Relaxed structures: amorphous Zr54Hf38Ba8 oxynitride with 25% N

A learned potential made each cell by melting and quenching, and DFT then relaxed it at 0 K.

A cell of the glass, with its volume free (Ba3Hf14N16O47Zr20), relaxed in r2SCAN+rVV10:
100
Lattice="11.0924 0 0 0 11.0924 0 0 0 11.0924" pbc="T T T"
O 4.195 4.964 0.098
N 3.392 9.431 0.287
Zr 7.681 0.74 0.614
O 5.698 6.999 0.616
O 6.637 9.902 0.681
O 9.518 10.605 0.743
Zr 1.843 2.204 0.803
Hf 3.768 7.553 0.894
Hf 1.478 10.115 0.867
O 5.705 1.125 1.055
O 9.457 5.023 1.148
O 8.982 2.347 1.166
O 3.697 2.769 1.424
O 6.51 3.824 1.424
Zr 4.827 10.48 1.663
O 2.872 0.349 1.851
Hf 3.381 4.665 1.891
O 2.415 6.527 1.892
O 7.833 7.767 1.927
N 1.312 4.107 2
Zr 10.355 3.448 2.331
O 0.497 1.657 2.354
O 4.602 8.385 2.508
Zr 10.066 0.274 2.552
O 11.073 7.207 2.566
O 7.965 0.297 2.774
Hf 9.204 6.447 2.773
Hf 6.08 6.909 2.804
N 0.6 10.023 2.803
N 4.672 5.349 3.293
N 7.51 5.49 3.501
O 5.54 10.513 3.538
Hf 6.17 3.98 3.625
Zr 1.053 5.663 3.581
Zr 2.025 0.405 3.794
N 10.269 4.886 3.792
O 9.586 2.311 3.925
Zr 7.604 9.433 4.082
O 3.055 2.096 4.257
Hf 11.052 8.618 4.295
O 9.625 10.523 4.444
N 9.148 7.797 4.454
N 6.14 2.117 4.614
N 6.423 7.848 4.609
Hf 7.946 1.318 4.75
O 1.345 7.207 4.881
N 3.101 10.306 4.98
O 1.26 4.301 5.193
Zr 5.068 0.317 5.304
Ba 3.962 7.798 5.383
Zr 7.76 6.397 5.519
O 0.963 0.971 5.571
Zr 10.21 3.62 5.704
O 6.307 4.771 5.703
N 7.203 10.678 5.659
Zr 2.257 2.664 5.991
O 0.338 9.505 6.089
N 9.182 5.094 6.518
Zr 10.064 11.016 6.546
N 9.025 1.849 6.586
O 3.523 1.142 6.809
Zr 2.082 10.471 6.805
O 3.477 3.9 6.982
O 5.124 10.091 7.068
O 0.505 3.135 7.325
Hf 5.37 4.118 7.314
Ba 1.661 5.931 7.313
O 7.8 7.371 7.385
O 2.421 8.505 7.42
O 5.969 2.111 7.657
Zr 6.981 9.332 7.75
O 4.909 6.069 7.769
N 8.796 10.373 7.992
O 0.232 0.26 8.177
Zr 7.837 1.385 8.36
Hf 9.015 5.847 8.422
Zr 4.623 0.666 8.533
O 10.788 6.43 8.719
O 2.92 10.686 8.752
Zr 10.84 2.442 9.095
O 6.502 11.015 9.095
N 9.278 3.838 9.301
O 5.873 4.228 9.368
O 6.129 8.182 9.372
Zr 2.569 8.831 9.415
Hf 5.352 6.182 9.689
O 9.327 1.084 9.815
Hf 10.173 10.233 9.773
O 3.921 1.87 9.964
O 3.385 7.026 9.96
O 9 8.605 10.046
O 7.649 6.01 10.185
O 7.119 2.26 10.349
N 0.777 9.005 10.345
O 0.99 3.282 10.396
O 0.866 0.623 10.966
Hf 8.119 4.055 10.993
Hf 7.377 8.181 11.011
Zr 5.196 2.967 11.066
Ba 0.479 6.123 11.061

A cell of the glass, with its volume free (Ba3Hf14N16O47Zr20), relaxed in r2SCAN+rVV10:
100
Lattice="10.9762 0 0 0 10.9762 0 0 0 10.9762" pbc="T T T"
N 2.819 0.951 0.036
Zr 0.778 0.407 0.132
N 9.274 3.488 0.061
O 3.172 6.869 0.336
O 6.235 4.407 0.375
O 0.798 2.725 0.489
O 0.497 5.731 0.627
N 1.146 9.443 0.609
Zr 4.645 0.087 0.67
Hf 8.434 1.717 0.906
O 3.591 4.267 1.04
O 6.561 10.441 1.117
O 5.545 7.053 1.304
O 8.586 5.61 1.497
O 3.646 9.486 1.567
Hf 2.456 2.464 1.687
Hf 10.403 4.277 1.66
Ba 10.267 7.842 1.724
O 7.853 8.28 1.671
Hf 2.241 5.733 1.849
O 4.426 1.641 1.91
Zr 5.485 3.44 2.101
O 9.053 0.061 2.312
N 7.147 2.375 2.354
N 1.383 0.802 2.464
O 9.798 2.477 2.48
Hf 7.106 6.519 2.62
O 1.835 7.578 2.614
Hf 1.8 9.694 2.698
N 1.342 4.09 2.782
Hf 4.211 7.986 2.871
Hf 7.364 9.997 2.918
O 3.809 6.04 3.281
O 6.416 4.742 3.398
Hf 10.562 0.886 3.524
N 6.028 8.378 3.596
O 4.113 3.196 3.761
Zr 8.213 3.317 3.848
O 9.837 4.698 3.755
O 0.074 9.863 3.817
O 3.225 9.305 4.147
O 6.485 0.289 4.216
O 8.01 6.863 4.327
O 8.514 9.528 4.701
Hf 0.757 3.983 4.829
O 8.953 1.658 4.873
Hf 4.211 4.791 4.932
O 10.691 7.266 4.883
Ba 3.976 0.858 4.971
O 0.625 1.98 5.047
O 7.836 4.278 5.645
Zr 6.538 7.995 5.585
Hf 9.296 6.053 5.664
O 5.227 6.429 5.651
Zr 10.363 9.078 5.688
Zr 7.736 0.22 5.821
N 2.367 4.821 5.825
O 10.35 4.418 6.284
O 1.009 10.114 6.312
O 6.384 9.818 6.522
Ba 2.569 7.846 6.634
O 4.896 4.079 6.758
N 7.746 6.848 6.966
Zr 0.526 0.97 7.091
O 2.282 2.116 7.217
Zr 8.613 3.464 7.326
N 9.268 10.154 7.274
N 7.419 1.578 7.403
O 10.367 7.372 7.413
O 4.722 0.752 7.45
O 5.144 7.937 7.547
Zr 5.841 5.851 7.671
Hf 2.88 4.065 7.793
N 9.952 2.046 8.012
Zr 8.623 8.09 8.349
Zr 5.288 9.841 8.32
O 6.978 4.147 8.595
O 3.203 9.828 8.618
Zr 5.919 2.223 8.691
Zr 8.692 0.521 8.831
O 9.505 4.705 8.804
O 4.054 5.602 8.755
Zr 3.073 0.999 8.93
N 1.219 4.507 8.919
N 0.975 0.749 9.071
O 4.008 2.903 9.114
O 1.611 7.594 9.12
Zr 0.122 6.279 9.228
O 7.345 9.57 9.282
Zr 10.874 3.099 9.601
N 6.479 6.621 9.745
O 5.157 0.536 9.757
N 9.24 7.074 10.023
O 7.351 1.674 10.115
Hf 8.096 5.17 10.333
Zr 2.678 8.679 10.409
O 4.861 9.027 10.354
O 9.692 0.574 10.651
Zr 4.767 5.705 10.687
Zr 6.703 8.373 10.934

A cell of the glass, with its volume free (Ba3Hf15N16O49Zr20), relaxed in r2SCAN+rVV10:
103
Lattice="11.0656 0 0 0 11.0656 0 0 0 11.0656" pbc="T T T"
N 0.635 8.785 0.022
O 2.798 6.258 0.083
Ba 6.255 7.411 0.083
O 5.022 3.721 0.217
O 8.869 8.12 0.275
O 10.073 0.43 0.378
O 7.898 5.15 0.628
Hf 2.389 9.72 0.617
O 1.152 4.694 1.015
Ba 5.996 0.015 1.221
Zr 10.006 9.489 1.227
O 7.747 2.175 1.329
Zr 3.395 4.507 1.338
Zr 1.228 6.828 1.478
O 10.991 2.356 1.732
Hf 9.215 6.354 1.69
Hf 6.512 3.815 1.788
O 2.517 2.754 1.968
O 5.233 5.602 1.987
O 3.189 10.913 2.096
O 2.392 8.375 2.17
O 8.411 10.465 2.236
Zr 9.303 1.278 2.292
O 10.568 7.752 2.377
N 5.479 8.61 2.509
O 7.763 7.074 2.771
O 10.885 10.764 2.827
N 5.055 2.845 2.902
O 10.063 4.877 2.878
N 2.288 5.484 2.91
Zr 0.869 3.814 3.017
Hf 3.554 1.528 3.251
Hf 5.83 6.885 3.481
Zr 3.85 9.224 3.484
N 7.146 4.367 3.745
O 4.995 0.021 3.815
O 1.733 2.003 4.232
N 9.526 2.062 4.189
O 3.941 7.262 4.178
Ba 8.706 8.771 4.497
Zr 0.459 0.402 4.556
Hf 9.007 4.261 4.572
O 1.765 9.991 4.805
Hf 5.544 3.498 4.856
Hf 2.584 5.893 4.884
N 0.888 4.486 5.155
O 4.046 1.864 5.277
N 9.241 6.137 5.585
O 1.123 7.193 5.56
O 6.344 7.34 5.579
N 3.795 4.401 5.693
O 4.155 9.504 5.684
Zr 5.346 0.218 5.797
Hf 8.544 1.206 5.828
O 10.049 10.697 5.799
N 7.278 10.624 5.934
O 6.607 2.116 5.962
Zr 2.339 2.818 6.214
O 6.464 4.818 6.411
O 0.473 1.612 6.496
Zr 2.058 8.81 6.487
N 9.072 3.464 6.642
Zr 11.028 5.868 6.574
O 3.466 6.952 6.688
Zr 7.782 6.381 7.022
Hf 5.212 8.316 7.073
Hf 4.599 5.269 7.469
O 0.175 8.617 7.513
O 1.691 10.595 7.523
Hf 10.784 10.633 7.728
Hf 10.596 2.734 7.848
Zr 7.284 3.274 7.796
O 0.889 4.214 7.783
O 7.326 8.29 7.752
O 5.39 10.409 7.83
N 8.72 1.069 7.9
N 3.087 1.821 7.937
O 3.33 8.925 8.143
Zr 7.509 10.265 8.121
O 5.318 3.445 8.172
O 9.685 6.248 8.322
N 5.177 6.932 8.621
O 7.481 5.167 8.675
Zr 3.354 11.042 8.79
O 3.237 5 8.902
O 1.28 6.775 8.877
O 9.454 9.645 8.944
O 10.925 1.06 9.163
Hf 3.261 7.244 9.342
Zr 10.583 7.858 9.532
Zr 4.099 2.81 9.612
O 7.906 2.969 9.723
N 10.581 3.41 9.941
Zr 1.179 4.898 9.914
Hf 8.833 1.221 10.002
Zr 9.047 4.853 10.001
O 7.352 11.006 10.034
O 4.579 0.964 10.111
O 2.012 0.293 10.515
O 2.288 3.198 10.49
O 3.792 8.876 10.621
N 10.544 6.118 10.913
Zr 0.749 1.888 10.993

A cell of the glass, with its volume free (Ba3Hf14N16O49Zr21), relaxed in r2SCAN+rVV10:
103
Lattice="11.0927 0 0 0 11.0927 0 0 0 11.0927" pbc="T T T"
Hf 5.273 3.065 0.409
Zr 2.111 1.73 0.451
Zr 9.979 4.355 0.562
Hf 1.894 5.126 0.644
Ba 2.555 8.891 0.715
O 10.958 9.124 1.09
O 4.781 9.986 1.124
O 0.991 3.404 1.388
Zr 7.218 7.919 1.447
O 0.086 5.962 1.524
O 3.767 1.667 1.686
O 1.363 0.361 1.795
Hf 6.236 0.104 1.91
N 8.683 0.711 1.908
O 2.715 6.458 1.877
O 4.553 4.22 2.127
O 6.321 2.229 2.238
O 9.111 3.674 2.202
O 8.703 6.985 2.384
Hf 10.496 7.703 2.527
Zr 10.489 11.05 2.476
O 5.642 7.194 2.687
N 6.897 9.438 2.768
Hf 4.177 5.991 3.11
Hf 2.818 0.388 3.29
O 2.963 9.372 3.314
Zr 8.181 2.266 3.432
N 4.859 0.235 3.685
Zr 4.727 2.798 3.719
Hf 4.956 8.994 3.747
N 10.028 9.553 3.731
Ba 0.086 4.162 3.871
O 10.538 1.308 4.008
O 2.671 2.236 4.124
O 0.304 7.346 4.357
Hf 8.066 9.635 4.454
O 4.535 4.722 4.678
N 3.703 7.352 4.704
O 1.526 10.749 4.716
N 7.837 0.605 4.79
O 6.522 2.771 4.76
O 8.943 3.471 5.035
O 8.308 7.685 5.132
Zr 1.971 8.654 5.162
Zr 5.854 0.509 5.507
O 1.928 4.423 5.461
N 5.879 9.464 5.545
Zr 10.782 0.011 5.667
Ba 6.909 5.697 5.788
N 4.376 1.9 6.029
Hf 3.277 5.742 6.132
Zr 10.034 7.832 6.078
Zr 2.482 2.632 6.27
O 9.076 9.848 6.312
O 0.358 9.251 6.392
Zr 8.107 2.514 6.548
O 1.705 6.932 6.769
O 1.032 0.998 7.044
O 9.68 6.104 6.968
O 2.802 9.379 7.011
O 9.55 1.118 7.082
O 4.48 6.956 7.419
Zr 4.86 9.015 7.425
O 6.854 0.986 7.466
N 3.717 4.221 7.5
O 6.625 3.597 7.552
O 0.682 3.686 7.936
Zr 4.994 2.323 8.014
Hf 8.242 10.539 8.033
O 4.428 11.052 8.094
O 9.127 3.477 8.168
O 2.935 2.074 8.346
O 6.774 6.199 8.423
O 9.24 8.64 8.433
Hf 2.369 0.058 8.541
Zr 2.052 7.831 8.584
N 6.604 9.354 8.643
Zr 10.627 1.99 8.664
Zr 10.44 5.407 8.684
Hf 2.382 4.05 9.023
O 0.143 7.29 9.33
O 1.151 9.638 9.329
Zr 7.338 4.369 9.388
Zr 7.672 7.717 9.392
N 3.927 8.596 9.433
Zr 4.774 6.475 9.481
N 9.519 0.007 9.609
O 1.079 1.385 9.792
N 2.716 6.047 9.814
O 5.058 1.718 9.994
N 8.964 5.506 10.135
Hf 10.383 9.171 10.082
Zr 5.097 10.541 10.146
N 5.464 4.646 10.259
O 0.552 4.685 10.251
O 3.073 0.103 10.469
O 9.969 2.612 10.568
O 6.178 7.388 10.843
O 7.338 2.922 10.866
O 3.053 3.491 10.904
N 6.813 0.058 11.033
Hf 8.463 1.2 11.05
O 8.649 8.437 11.069

A cell of the glass, with its volume free (Ba3Hf14N16O47Zr20), relaxed in r2SCAN+rVV10:
100
Lattice="11.0658 0 0 0 11.0658 0 0 0 11.0658" pbc="T T T"
Hf 0.639 7.521 0.157
O 9.855 8.915 0.183
Zr 3.457 6.04 0.417
O 5.626 1.988 0.526
Zr 8.666 5.081 0.576
Hf 2.221 11.055 0.689
O 10.346 6.196 0.807
N 6.681 9.643 0.9
Ba 0.818 3.645 0.975
O 3.847 4.017 1.019
N 8.445 0.617 1.381
O 6.697 4.862 1.411
N 1.102 9.313 1.543
Hf 10.341 10.522 1.473
O 7.962 6.977 1.639
N 3.815 10.03 1.586
O 1.879 6.621 1.701
O 4.593 7.235 1.787
O 9.401 3.772 1.894
Zr 5.535 3.381 2.344
O 2.353 1.119 2.375
Zr 2.78 8.4 2.424
O 10.867 1.153 2.539
Hf 8.972 2.046 2.874
Zr 6.294 6.479 2.87
O 9.41 9.414 2.866
Zr 7.479 9.985 2.93
Ba 10.389 7.168 3.255
Hf 3.901 0.066 3.415
O 4.86 1.871 3.462
O 1.108 3.747 3.452
O 4.922 4.927 3.53
N 7.263 2.974 3.648
O 6.767 8.237 3.832
Zr 1.175 1.821 4.021
N 5.758 10.587 4.119
N 8.334 0.444 4.274
N 2.964 9.297 4.322
O 1.563 6.266 4.646
O 7.065 5.62 4.658
Zr 6.459 1.411 4.861
N 10.021 2.722 4.875
O 2.956 0.954 5.015
O 0.377 0.232 5.195
Hf 8.461 4.184 5.188
Hf 0.606 4.584 5.233
N 9.872 5.558 5.215
O 4.644 7.143 5.239
Zr 5.549 9.04 5.527
Hf 5.241 5.144 5.628
Zr 2.637 7.481 5.745
Hf 9.609 0.879 5.764
O 1.593 2.877 5.848
Hf 1.969 10.4 6.067
N 5.513 3.059 6.159
O 1.002 8.605 6.21
O 3.366 4.768 6.527
O 7.836 1.463 6.667
Hf 3.417 2.684 6.666
O 7.152 8.826 6.705
O 5.801 11.056 6.723
Ba 9.508 7.421 7.073
N 3.648 9.336 7.086
O 8.303 3.99 7.291
O 6.133 5.858 7.296
O 9.508 10.462 7.343
O 2.731 0.871 7.441
O 0.443 4.938 7.532
O 2.634 6.983 7.744
Zr 7.54 10.506 7.832
Hf 6.7 2.666 7.912
O 10.802 1.965 8.129
O 1.055 10.419 8.148
Zr 4.392 10.918 8.174
Zr 10.054 3.768 8.304
O 4.825 1.949 8.517
Hf 2.335 5.192 8.533
O 2.503 3.154 8.557
Hf 2.235 8.679 8.769
Zr 1.398 1.247 9.027
O 7.554 1.179 9.179
Zr 6.144 5.799 9.215
N 0.323 8.112 9.251
O 8.328 9.34 9.322
Zr 10.402 9.897 9.314
O 5.817 10.319 9.513
O 6.444 3.809 9.573
N 4.152 5.134 9.661
O 8.084 6.291 9.924
O 3.179 10.419 9.869
O 9.742 3.977 10.181
Zr 4.299 3.092 10.265
O 5.871 7.533 10.319
O 1.577 5.584 10.361
N 0.31 0.205 10.633
N 2.954 7.932 10.591
O 2.601 1.804 10.692
Zr 7.854 8.156 11.005
Zr 4.745 9.12 10.979
Zr 6.967 0.555 11.059

A cell of the glass, with its volume free (Ba3Hf14N16O47Zr20), relaxed in r2SCAN+rVV10:
100
Lattice="11.1233 0 0 0 11.1233 0 0 0 11.1233" pbc="T T T"
Zr 10.471 4.308 0.05
Zr 8.904 1.423 0.207
O 7.644 7.701 0.152
O 1.985 7.092 0.346
O 5.167 7.134 0.644
N 1.773 0.457 0.695
O 6.919 1.881 0.899
Zr 8.598 9.429 0.919
O 9 3.275 1.075
O 1.27 3.902 1.076
O 3.818 2.702 1.455
O 10.596 5.669 1.626
O 5.984 9.576 1.636
Zr 0.345 10.481 1.567
O 5.895 4.704 1.651
N 9.468 0.115 1.773
Hf 5.635 0.548 1.837
Hf 1.516 5.817 1.769
Zr 1.974 2.159 1.874
Zr 6.777 6.685 1.874
Zr 7.323 3.408 2.328
O 3.386 5.433 2.304
O 8.162 5.368 2.565
O 8.216 8.309 2.618
Ba 3.694 8.425 2.609
O 3.898 11.099 2.73
O 1.002 9.132 2.928
O 0.47 0.963 3.105
O 7.176 0.001 3.195
Zr 4.284 3.865 3.204
N 5.535 2.049 3.417
Zr 9.893 5.698 3.584
O 5.997 7.235 3.654
Hf 9.061 0.657 3.784
N 1.035 6.211 3.752
N 8.312 2.549 4
N 2.455 2.836 3.964
Zr 7.029 9.228 4.103
O 10.797 3.965 4.248
O 6.042 4.459 4.195
O 9.94 7.459 4.619
Hf 0.744 8.102 4.583
Hf 4.309 0.518 4.653
Zr 1.119 1.508 4.969
Zr 1.51 4.651 5.069
O 5.255 9.91 5.07
Zr 6.571 2.708 5.28
O 8.622 5.136 5.267
N 8.612 10.286 5.263
O 3.468 5.074 5.42
O 2.616 8.194 5.398
O 10.202 1.254 5.51
Zr 6.67 6.011 5.451
N 2.517 0.264 5.684
Zr 9.584 3.313 5.83
N 7.264 8.03 5.863
O 5.089 1.645 6.109
Zr 9.269 8.423 6.342
N 0.233 9.147 6.369
O 0.813 3.005 6.503
N 7.993 2.159 6.731
O 1.127 5.867 6.675
Zr 3.233 6.707 6.748
O 5.21 6.78 6.65
O 6.423 4.303 6.755
Hf 2.1 9.769 6.845
Hf 8.833 0.296 7.032
Zr 5.801 8.83 7.195
Ba 3.77 3.197 7.493
O 9.065 6.833 7.703
O 3.673 8.655 7.67
O 6.676 10.832 7.738
O 9.557 4.035 7.765
O 9.061 9.561 8.063
O 10.573 0.539 8.213
Hf 7.498 3.517 8.331
Hf 10.744 5.79 8.411
Zr 0.495 2.317 8.712
O 3.115 6.264 8.736
N 1.754 9.939 8.946
O 5.764 2.561 8.98
O 0.441 7.63 8.966
N 6.339 8.243 9.014
N 2.339 1.75 9.093
Hf 10.84 9.639 9.065
Hf 6.447 0.727 9.414
O 8.188 1.775 9.397
O 0.642 4.32 9.384
O 6.842 5.15 9.398
Hf 7.883 6.789 9.415
Hf 2.369 7.892 9.675
N 9.576 5.743 10.093
Zr 2.867 0.105 10.179
O 10.623 2.216 10.546
O 4.983 0.158 10.725
O 3.644 9.121 10.67
Ba 4.41 4.723 10.756
Hf 5.625 8.859 10.834
O 7.596 10.673 10.762
N 10.441 9.507 11.08
